Relaxed surfaces of LiBa2Ag16 (R3m)

Miller indices refer to the conventional cell with roughly a = 9.8 Å, c = 14.5 Å. A slab's termination, or an adsorbate's site, needn't be the most stable one. Unless it was free, the lattice is the bulk crystal's, which may come from another functional.

A (10-11) slab (32 Ag, 4 Ba and 2 Li atoms), relaxed in r2SCAN with the first 13 atoms held:
38
Lattice="7.3712 0 0 -0.9139 7.3143 0 0 0 29.193" pbc="T T F"
Ag 1.795 0.325 12.524
Ag 6.358 5.493 12.524
Ag 0.398 2.875 12.886
Ba 4.106 2.882 12.892
Ag 3.653 6.563 12.886
Ag 6.812 0.494 14.023
Ag 1.686 1.734 15.17
Ag 4.946 5.427 15.17
Ba 1.19 5.457 15.197
Ag 4.463 0.658 15.528
Ag 6.358 2.804 15.528
Ag 3.653 3.282 16.551
Ag 7.23 0.124 16.971
Ba 2.109 4.646 7.806
Ag 2.54 0.962 7.997
Ag 5.818 4.675 7.997
Ag -0.11 1.942 8.318
Ag 4.516 7.183 8.318
Ag 4.566 2.476 9.252
Ag -0.161 6.649 9.565
Ag 3.583 0.102 10.4
Ag 1.816 2.299 10.395
Ag 6.801 3.746 10.4
Ag 4.401 5.227 10.395
Li 6.48 0.787 11.061
Ag 1.662 5.04 11.452
Ag 2.673 0.881 17.642
Ag 5.914 4.553 17.642
Ag 0.944 3.062 17.675
Ag 3.536 5.998 17.675
Li 5.506 1.647 18.337
Ag 0.797 5.804 18.78
Ag 0.909 1.093 19.779
Ag 5.485 6.277 19.779
Ag 3.685 0.031 20.073
Ag 6.883 3.654 20.073
Ba 3.164 3.714 20.397
Ag 5.825 1.365 21.063

A (10-11) slab (64 Ag, 8 Ba and 4 Li atoms), relaxed in r2SCAN with the first 30 atoms held:
76
Lattice="7.3712 0 0 1.8278 14.6286 0 0 0 30.3393" pbc="T T F"
Li 1.831 1.617 12.183
Li 2.745 8.931 12.183
Ag 6.599 5.826 12.646
Ag 7.513 13.14 12.646
Ag 6.49 1.131 13.67
Ag 1.927 6.3 13.67
Ag 7.404 8.446 13.67
Ag 2.841 13.614 13.67
Ag 3.718 0.056 14.032
Ag 0.516 3.682 14.032
Ba 4.179 3.689 14.038
Ag 4.632 7.37 14.032
Ag 1.43 10.997 14.032
Ba 5.093 11.003 14.038
Ag 1.473 1.301 15.17
Ag 2.387 8.615 15.17
Ag 6.599 2.541 16.316
Ag 3.339 6.233 16.316
Ba 7.096 6.264 16.344
Ag 7.513 9.855 16.316
Ag 4.253 13.548 16.316
Ba 8.01 13.578 16.344
Ag 3.822 1.465 16.674
Ag 1.927 3.611 16.674
Ag 4.736 8.779 16.674
Ag 2.841 10.926 16.674
Ag 4.632 4.089 17.698
Ag 5.546 11.403 17.698
Ag 1.055 0.931 18.117
Ag 1.969 8.246 18.117
Ag 1.421 7.764 8.085
Ba 6.155 5.447 8.866
Ba 7.087 12.762 8.929
Ag 5.747 1.763 9.143
Ag 2.442 5.447 9.119
Ag 6.639 9.084 9.125
Ag 3.383 12.818 9.15
Ag 3.834 8.013 9.436
Ag 1.975 10.155 9.411
Ag 2.871 0.68 9.459
Ag 1.02 2.739 9.467
Ag 3.722 3.282 10.406
Ag 4.649 10.619 10.415
Ag 0.156 0.142 10.722
Ag 1.016 7.394 10.895
Ag 4.718 0.895 11.545
Ag 6.463 3.111 11.537
Ag 3.882 6.034 11.522
Ag 7.398 10.409 11.527
Ag 2.387 11.884 11.546
Ag 4.796 13.357 11.544
Ag 1.486 4.54 11.555
Ag 5.608 8.223 11.553
Ag 5.616 1.69 18.791
Ag 7.341 3.879 18.824
Ag 2.369 5.367 18.793
Ag 4.751 6.805 18.812
Ag 6.515 9.015 18.801
Ag 8.267 11.173 18.807
Ag 3.3 12.662 18.798
Ag 5.663 14.128 18.819
Li 2.775 2.458 19.469
Li 3.656 9.726 19.532
Ag 7.492 6.63 19.94
Ag 8.414 13.914 19.919
Ag 7.391 1.898 20.91
Ag 2.823 7.164 20.898
Ag 8.338 9.228 20.913
Ag 3.716 14.371 20.943
Ag 4.607 0.825 21.218
Ag 1.406 4.477 21.225
Ag 5.448 8.18 21.194
Ag 2.34 11.69 21.189
Ba 5.114 4.525 21.517
Ba 6.047 11.826 21.464
Ag 2.468 2.173 22.189

A (11-20) slab (48 Ag, 6 Ba and 3 Li atoms), relaxed in r2SCAN with the first 19 atoms held:
57
Lattice="7.3712 0 0 1.8278 10.8996 0 0 0 29.004" pbc="T T F"
Ag 0.598 0.75 12.778
Ba 4.354 0.792 12.778
Ag 6.598 3.451 12.778
Ag 3.784 4.489 12.778
Li 0.918 5.454 12.778
Ba 3.265 8.235 12.778
Ag 6.974 8.226 12.778
Ag 1.994 2.886 14.21
Ag 5.576 6.084 14.21
Ag 8.385 9.935 14.794
Ag 1.89 0.074 15.238
Ag 7.016 1.76 15.221
Ag 4.771 3.449 15.194
Ag 2.804 5.524 15.197
Ag 7.93 7.21 15.214
Ag 5.685 8.899 15.241
Ag 7.471 4.485 15.641
Ag 4.662 0.634 16.225
Ag 2.908 8.336 16.226
Ba 2.378 2.77 7.838
Ba 5.27 6.3 7.785
Ag 4.774 9.908 7.873
Ag 6.061 2.803 7.97
Ag 1.509 6.271 7.967
Ag 7.464 8.86 8.183
Li 9.189 10.852 8.163
Ag 2.883 8.394 9.231
Ag 4.704 0.608 9.256
Ag 7.482 4.491 9.861
Ag 1.921 0.107 10.268
Ag 7.029 1.758 10.346
Ag 4.745 3.426 10.349
Ag 2.861 5.52 10.304
Ag 7.971 7.186 10.429
Ag 5.625 8.865 10.364
Ag 8.386 9.936 10.825
Ag 2.003 2.896 11.309
Ag 5.573 6.059 11.301
Ba 2.324 2.817 17.627
Ba 5.284 6.216 17.638
Ag 7.499 8.898 17.565
Li 1.877 10.885 17.597
Ag 6.029 2.764 17.655
Ag 1.545 6.223 17.656
Ag 4.705 9.942 17.654
Ag 4.499 0.819 19.313
Ag 3.054 8.193 19.286
Ag 7.476 4.496 19.758
Ag 1.838 0.034 20.018
Ag 7.091 1.778 20.033
Ag 7.851 7.216 20.032
Ag 5.72 8.952 20.017
Ag 4.838 3.577 20.1
Ag 2.74 5.429 20.109
Ag 8.383 9.96 20.071
Ag 2.281 2.697 20.806
Ag 5.303 6.296 20.826

A (0001) slab (48 Ag, 6 Ba and 3 Li atoms), relaxed in r2SCAN with the first 19 atoms held:
57
Lattice="9.7568 0 0 -4.8784 8.4496 0 0 0 28.7881" pbc="T T F"
Ag 2.863 0 12.733
Ag 6.894 0 12.733
Ag -1.431 2.479 12.733
Ag 1.431 2.479 12.733
Ba 0 5.633 12.654
Ag -3.447 5.97 12.733
Ag 3.447 5.97 12.733
Ba 4.878 2.817 12.886
Li 0 0 14.001
Ag -2.416 4.238 14.954
Ag 2.416 4.238 14.954
Ag 0 8.422 14.954
Ag 0 2.813 15.112
Ag -2.442 7.043 15.112
Ag 2.442 7.043 15.112
Ag 2.419 1.396 15.271
Ag 7.338 1.396 15.271
Ag 4.878 5.657 15.271
Ag 0 5.633 16.134
Ba 0 0 7.784
Ba 0 5.633 7.96
Ag 3.492 0.366 8.067
Ag 6.265 0.366 8.067
Ag 2.063 2.841 8.067
Ag 7.694 2.841 8.067
Ag 3.45 5.243 8.067
Ag 6.307 5.243 8.067
Li 4.878 2.817 8.626
Ag 0 2.811 10.161
Ag -2.444 7.044 10.161
Ag 2.444 7.044 10.161
Ag 2.422 1.398 10.385
Ag 7.335 1.398 10.385
Ag 4.878 5.653 10.385
Ag -2.432 4.229 10.572
Ag 2.432 4.229 10.572
Ag 0 8.441 10.572
Ag 0 0 11.316
Ba 4.878 2.817 17.469
Ag -1.452 3.154 17.461
Ag 1.452 3.154 17.461
Ag -2.873 5.615 17.461
Ag 2.873 5.615 17.461
Ag -1.421 8.13 17.461
Ag 1.421 8.13 17.461
Ba 0 0 17.711
Li 0 5.633 18.974
Ag 2.489 1.437 19.656
Ag 7.268 1.437 19.656
Ag 4.878 5.576 19.656
Ag 0 2.819 19.844
Ag -2.437 7.04 19.844
Ag 2.437 7.04 19.844
Ag 4.878 0.053 19.888
Ag 2.485 4.198 19.888
Ag 7.272 4.198 19.888
Ag 4.878 2.817 20.714

A (01-12) slab (32 Ag, 4 Ba and 2 Li atoms), relaxed in r2SCAN with the first 16 atoms held:
38
Lattice="7.3712 0 0 0 9.7568 0 0 0 26.6996" pbc="T T F"
Li 5.54 0 11.594
Ag 3.653 2.419 11.664
Ag 3.653 7.338 11.664
Ag 0.881 1.432 12.224
Ag 0.881 8.325 12.224
Ag 4.946 4.878 12.34
Ba 1.19 4.878 12.381
Ag 5.898 2.436 13.35
Ag 5.898 7.321 13.35
Ba 3.193 0 14.375
Ag 6.855 0 14.366
Ag 3.549 3.447 14.475
Ag 3.549 6.31 14.475
Ag 0.772 2.463 15.038
Ag 6.316 4.878 15.04
Ag 0.772 7.294 15.038
Ag 6.828 7.386 8.048
Ba 4.086 4.875 8.818
Ag 0.398 4.894 9.116
Ag 4.477 8.349 9.109
Ag 4.554 1.35 9.197
Ag 7.223 0.06 9.582
Ag 1.656 2.452 9.642
Ag 1.717 7.346 9.621
Ag 2.626 0.007 10.615
Ag 6.38 2.862 10.558
Ag 6.33 6.871 10.658
Ag 5.483 1.999 16.043
Ag 1.806 4.874 16.076
Ag 5.452 7.725 16.152
Ag 2.753 7.372 17.023
Ag 2.734 2.43 17.064
Li 4.555 4.939 17.185
Ag 7.362 6.298 17.545
Ag 7.318 3.502 17.604
Ag 4.041 9.749 17.589
Ba 0.309 0.023 17.96
Ag 5.018 2.422 18.679

A (01-11) slab (80 Ag, 10 Ba and 5 Li atoms), relaxed in r2SCAN with the first 33 atoms held:
95
Lattice="9.7568 0 0 -4.8784 16.5777 0 0 0 27.4559" pbc="T T F"
Li 0 5.314 11.659
Ag 0 0.742 12.229
Ag 4.878 6.121 12.169
Ag 0 11.945 12.286
Ag 4.878 12.675 12.746
Ag 1.432 2.96 13.146
Ag 8.325 2.96 13.146
Ag -2.463 10.949 13.345
Ag 2.463 10.949 13.345
Ba 4.878 2.72 13.396
Ag 2.436 5.553 13.435
Ag 7.321 5.553 13.435
Ag -2.016 13.839 13.436
Ag 2.016 13.839 13.436
Ag 2.419 0.157 13.528
Ag 7.338 0.157 13.528
Ba 0 8.445 13.514
Ag 3.447 8.142 13.726
Ag 6.31 8.142 13.726
Li 4.878 14.93 14.082
Ag 0 15.737 14.592
Ag 0 4.983 14.709
Ag 4.878 10.358 14.652
Ag 4.878 5.714 15.17
Ag -3.447 12.576 15.569
Ag 3.447 12.576 15.569
Ag 2.463 3.988 15.768
Ag 7.294 3.988 15.768
Ba 0 12.336 15.819
Ag -2.016 6.878 15.86
Ag 2.016 6.878 15.86
Ag -2.442 15.169 15.859
Ag 2.442 15.169 15.859
Ag 0 9.921 8.249
Ba 0 0.063 8.414
Ag 3.446 0.244 8.477
Ag 6.31 0.244 8.477
Ba 4.878 5.713 8.454
Ag -2.548 11.272 8.524
Ag 2.548 11.272 8.524
Ag 2.378 2.893 8.608
Ag 7.378 2.893 8.608
Ag -2.358 8.361 8.6
Ag 2.358 8.361 8.6
Ag -2.324 14.199 8.802
Ag 2.324 14.199 8.802
Ag -1.404 5.471 8.989
Ag 1.404 5.471 8.989
Li 0 12.272 9.377
Ag 4.878 13.062 9.601
Ag 4.878 2.345 9.825
Ag 0 7.64 9.99
Ag 0 3.073 10.2
Ba 4.878 9.709 10.786
Ag -1.453 9.916 10.812
Ag 1.453 9.916 10.812
Ag 2.387 1.364 10.934
Ag 7.37 1.364 10.934
Ag 2.963 4.236 10.997
Ag 6.794 4.236 10.997
Ag -2.478 12.522 11.012
Ag 2.478 12.522 11.012
Ag 2.493 7.118 11.105
Ag 7.264 7.118 11.105
Ba 0 15.444 11.155
Ag -3.475 15.111 11.3
Ag 3.475 15.111 11.3
Ag -2.475 9.771 15.943
Ag 2.475 9.771 15.943
Ba 0 1.469 15.969
Ag 3.452 1.162 16.146
Ag 6.304 1.162 16.146
Li 4.878 8.009 16.52
Ag 4.878 3.396 17.049
Ag 0 8.744 17.022
Ag 4.878 14.605 17.195
Ag 0 15.417 17.56
Ag 3.417 5.552 17.963
Ag 6.34 5.552 17.963
Ag -2.414 13.56 18.106
Ag 2.414 13.56 18.106
Ag 2.387 2.735 18.286
Ag 7.37 2.735 18.286
Ag 2.467 8.227 18.274
Ag 7.29 8.227 18.274
Ag -2.812 16.443 18.338
Ag 2.812 16.443 18.338
Ag -1.462 10.842 18.42
Ag 1.462 10.842 18.42
Ba 0 5.417 18.477
Ba 4.878 11.114 18.587
Li 4.878 1.275 18.758
Ag 0 1.637 19.175
Ag 0 13.067 19.203
Ag 4.878 7.535 19.255

A (12-32) slab (64 Ag, 8 Ba and 4 Li atoms), relaxed in r2SCAN with the first 30 atoms held:
76
Lattice="11.0518 0 0 1.2191 12.1673 0 0 0 27.282" pbc="T T F"
Ag 8.142 12.088 11.513
Li 1.224 4.345 11.682
Ag 1.605 7.389 11.719
Ag 7.131 7.422 11.695
Ag 9.921 6.381 12.019
Ag 7.584 4.621 12.053
Ba 2.72 10.743 12.103
Ag 5.659 2.343 12.368
Ag 2.896 2.007 12.621
Ag 8.422 2.002 12.625
Ag 11.185 1.663 12.874
Ba 4.355 5.453 13.169
Ag 8.142 9.792 13.223
Ag 10.485 11.552 13.189
Ag 5.41 8.789 13.524
Ag 5.714 11.802 13.525
Ag 10.936 8.751 13.553
Ag 9.921 4.086 13.729
Ag 0.746 6.129 14.077
Ag 2.616 8.176 14.427
Li 6.75 0.433 14.597
Ag 1.605 3.51 14.61
Ag 7.131 3.477 14.634
Ag 4.395 2.469 14.934
Ag 2.058 0.71 14.968
Ba 8.246 6.831 15.018
Ag 1.352 10.598 15.283
Ag 4.116 10.257 15.54
Ag 9.641 10.263 15.536
Ag 6.878 9.919 15.789
Ag 9.8 11.994 8.219
Ag 10.495 1.862 8.412
Ag 1.562 11.328 8.842
Ag 7.217 11.27 8.871
Ba 6.949 2.595 9.048
Ag 1.319 3.811 8.951
Li 6.209 8.141 8.956
Ag 4.293 10.574 9.174
Ag 2.18 8.649 9.275
Ag 11.222 6.224 9.533
Ag 2.952 5.918 9.748
Ag 8.426 5.971 9.668
Ag 5.679 5.544 10.075
Ba 9.87 9.313 10.15
Ag 1.58 1.381 10.206
Ag 3.787 3.352 10.324
Ag 4.265 0.556 10.619
Ag 9.929 3.648 10.566
Ag 9.755 0.556 10.685
Ag 4.362 8.01 10.93
Ag 6.246 10.041 11.144
Ba 9.896 1.493 16.084
Ag 2.661 5.793 16.107
Ag 4.943 7.642 16.139
Ag 5.369 4.813 16.414
Ag 10.944 4.87 16.407
Ag 11.22 7.946 16.424
Ag 4.335 0.166 16.718
Ag 6.329 2.144 16.902
Ag 8.148 4.244 17.24
Li 2.519 8.617 17.347
Ag 2.747 11.659 17.543
Ag 8.369 11.703 17.599
Ag 8.717 8.896 17.806
Ag 11.137 10.59 17.903
Ag 6.835 6.697 18.136
Ba 2.671 2.897 18.202
Ag 9.597 6.377 18.319
Ag 1.301 6.206 18.509
Ag 4.095 6.263 18.5
Ag 10.373 3.638 18.858
Ag 8.154 1.901 19.041
Ba 5.622 9.819 19.041
Ag 10.756 0.863 19.126
Ag 5.959 3.996 19.085
Ag 5.445 1.09 19.247

A (11-23) slab (48 Ag, 6 Ba and 3 Li atoms), relaxed in r2SCAN with the first 24 atoms held:
57
Lattice="7.3712 0 0 -0.9139 15.6169 0 0 0 26.6057" pbc="T T F"
Ag 3.549 1.58 11.305
Ag 0.772 2.699 11.489
Ag 4.984 13.174 11.602
Ag 2.739 8.036 11.716
Ag -0.033 9.157 11.896
Ag 6.316 0.436 12.334
Ag 5.444 3.48 12.304
Ag 2.635 14.515 12.304
Ba 0.276 5.982 13.247
Ag 4.032 5.967 13.208
Ag -0.142 13.789 13.175
Ag 1.76 0.798 13.306
Ag 4.984 8.609 13.302
Ag 2.739 3.426 13.433
Ba 2.279 11.249 13.412
Ag 5.941 11.246 13.404
Li 4.626 1.135 14.211
Ag -0.033 2.697 14.302
Ag 4.53 13.731 14.302
Ag 2.635 8.054 14.71
Ag -0.142 9.173 14.894
Ag 4.984 4.031 15.007
Ag 1.826 14.51 15.121
Ag 7.338 0.013 15.301
Ag 3.567 10.769 8.083
Ag 0.697 11.803 8.222
Ag 5.926 6.832 8.297
Ag 6.244 9.651 8.829
Ag 5.443 12.558 8.933
Ag 3.613 8.153 8.999
Ba 0.31 15.202 9.656
Ba 3.183 4.709 9.801
Ag 0.794 7.31 9.834
Ag 5.918 2.107 9.919
Ag 1.729 9.947 9.946
Ag 4.06 15.13 9.862
Ag 2.716 12.631 10.029
Ag 6.831 4.784 10.057
Li 4.683 10.286 10.814
Ag 5.431 7.193 10.947
Ag -0.002 11.909 10.943
Ag 2.626 5.305 15.666
Ag 5.345 6.926 15.773
Ag 4.534 9.968 15.798
Ag 3.139 12.396 16.445
Ag -0.123 4.568 16.549
Ag 0.877 7.241 16.646
Ag 5.907 2.067 16.727
Ag 1.838 9.944 16.711
Ag 4.029 15.124 16.665
Ba -0.631 12.503 16.78
Ba 2.258 2.029 17.004
Ag 6.414 9.03 17.6
Ag 4.547 4.667 17.69
Li 3.599 7.611 17.716
Ag 1.899 5.326 18.378
Ag 6.505 6.39 18.564

A (02-21) slab (48 Ag, 6 Ba and 3 Li atoms), relaxed in r2SCAN with the first 19 atoms held:
57
Lattice="9.7568 0 0 -4.8784 9.9168 0 0 0 27.2158" pbc="T T F"
Ba 4.878 7.253 11.951
Ag -1.431 7.011 12.231
Ag 1.431 7.011 12.231
Ag 2.442 4.43 12.581
Ag 7.314 4.43 12.581
Ag 0 9.386 12.587
Ag 3.447 1.844 12.934
Ag 6.31 1.844 12.934
Ba 0 1.673 13.235
Ag 4.878 4.188 13.956
Ag -2.419 9.137 13.99
Ag 2.419 9.137 13.99
Ag 0 5.009 14.224
Ag -2.863 6.306 14.608
Ag 2.863 6.306 14.608
Li 0 7.522 14.968
Ag 2.416 3.482 15.226
Ag 7.341 3.482 15.226
Ag 4.878 8.429 15.265
Ba 0 3.216 7.901
Ag 3.517 3.227 8.438
Ag 6.24 3.227 8.438
Ag 2.507 0.672 8.592
Ag 7.25 0.672 8.592
Ag 4.878 5.659 8.699
Ag -3.422 8.003 9.026
Ag 3.422 8.003 9.026
Ba 0 7.886 9.119
Ag 0 0.417 9.89
Ag -2.395 5.419 9.883
Ag 2.395 5.419 9.883
Ag 4.878 1.223 10.173
Ag 1.904 2.557 10.589
Ag 7.853 2.557 10.589
Li 4.878 3.741 11.009
Ag 0 4.701 11.134
Ag -2.407 9.642 11.203
Ag 2.407 9.642 11.203
Ba 4.878 1.076 16.006
Ag 1.418 0.843 16.265
Ag 8.339 0.843 16.265
Ag 0 3.254 16.602
Ag -2.377 8.191 16.591
Ag 2.377 8.191 16.591
Ag -1.437 5.572 17.121
Ag 1.437 5.572 17.121
Ba 4.878 5.331 17.455
Ag 2.463 2.877 17.985
Ag 7.293 2.877 17.985
Ag 0 7.968 18.063
Ag 4.878 8.819 18.187
Ag 2.787 0.155 18.7
Ag 6.969 0.155 18.7
Li 0 1.569 18.794
Ag 4.878 2.01 19.086
Ag -2.575 7.325 19.132
Ag 2.575 7.325 19.132

A (21-31) slab (64 Ag, 8 Ba and 4 Li atoms), relaxed in r2SCAN with the first 26 atoms held:
76
Lattice="7.3712 0 0 2.7418 17.0617 0 0 0 28.1698" pbc="T T F"
Ag 2.908 5.607 11.931
Ag 8.844 10.038 12.205
Ag 7.404 14.47 12.472
Ag 1.512 3.152 12.692
Ba 5.268 3.191 12.704
Ag 6.599 11.664 12.662
Ag 6.49 8.672 12.845
Ag 4.632 13.652 13.258
Ag 9.299 12.529 13.387
Ag 7.512 5.739 13.464
Ag 4.697 6.734 13.761
Ag 9.758 15.262 13.757
Li 1.831 7.659 14.037
Ag 7.471 0.932 14.133
Ag 7.513 16.873 14.265
Ag 2.908 4.789 14.674
Ba 4.179 10.324 14.832
Ag 7.888 10.315 14.829
Ag 2.804 1.8 14.856
Ag 4.736 16.052 15.048
Ag 0.559 3.421 15.321
Ag 6.49 7.853 15.589
Ag 5.685 5.047 15.778
Ag 3.339 13.596 15.808
Ba 7.096 13.636 15.82
Ag 5.576 2.055 15.962
Ag 6.643 13.099 8.207
Ag 9.233 14.079 8.363
Ba 3.115 6.43 8.561
Ag 2.315 0.693 8.71
Ag 6.841 6.492 8.693
Ag 4.555 14.979 8.667
Ag 3.821 12.22 8.867
Ag 9.842 16.674 9.146
Ba 6.274 9.806 9.408
Ag 5.458 4.092 9.509
Ag 4.881 1.359 9.605
Ag 2.566 9.803 9.596
Ag 7.211 15.601 9.564
Ag 2.827 3.187 10.104
Ag 7.554 2.118 10.201
Ag 8.481 12.237 10.36
Ag 7.94 4.822 10.64
Ag 5.64 13.39 10.683
Ag 8.403 7.568 10.99
Li 2.742 14.242 10.998
Ag 5.648 6.438 11.169
Ag 3.89 11.377 11.583
Ag 3.739 8.416 11.72
Ag 8.766 16.921 11.714
Ba 5.05 16.949 11.778
Ag 3.783 7.013 16.429
Ag 0.995 5.906 16.543
Ag 9.356 16.201 16.528
Ag 1.536 8.639 16.765
Ag 3.794 0.073 16.852
Li 0.979 1.047 17.127
Ag 1.934 11.393 17.211
Ag 6.565 10.213 17.308
Ag 6.856 3.704 17.916
Ag 4.852 15.059 17.899
Ag 4.652 12.208 17.978
Ba 3.201 3.737 18.111
Ag 3.826 9.454 18.284
Ag 2.348 13.876 18.394
Ag 5.502 1.226 18.721
Ag 2.433 7.102 18.892
Ag 7.52 15.445 18.863
Ag 7.355 12.547 19.032
Ba 6.24 7.001 19.108
Ag 2.857 16.413 19.321
Ag 2.765 0.387 19.372
Ag 8.463 9.651 19.404
Ag 0.602 2.039 19.724
Ag 5.8 10.43 19.953
Li 2.86 11.657 19.98
